Relaxed structures: Fm-3m Co(111) on P-3m1 Ge2Sb2Te5(0001)

3 cells of Co(111) on 1 of Ge2Sb2Te5(0001), with [11-2] along [11-20]; the film is strained by −1.1% and −1.1% in the plane and +1.2% along its normal. The learned potential PET-MAD placed the film on the substrate, for up to three pairs of terminations. DFT then relaxed up to 6 Å on each side of the interface, with the rest of the substrate held and the rest of the film rigid, and the same atoms of each slab alone.

The strained slab of Fm-3m Co(111) alone (Co18), relaxed in r2SCAN+rVV10:
18
Lattice="4.2433 0 0 -2.1216 3.6748 0 0 0 24" pbc="T T F"
Co 2.838 0.006 6.981
Co 0.717 1.231 6.981
Co -1.405 2.456 6.981
Co 0.006 0 8.944
Co 2.127 1.225 8.944
Co 0.006 2.45 8.944
Co 1.423 0.006 10.997
Co -0.698 1.231 10.997
Co 1.424 2.456 10.997
Co 2.838 0.006 13.023
Co 0.717 1.231 13.023
Co -1.405 2.456 13.023
Co 0.009 0.006 15.069
Co 2.131 1.231 15.069
Co 0.009 2.456 15.069
Co 1.424 0.006 17.115
Co -0.698 1.231 17.115
Co 1.424 2.456 17.115
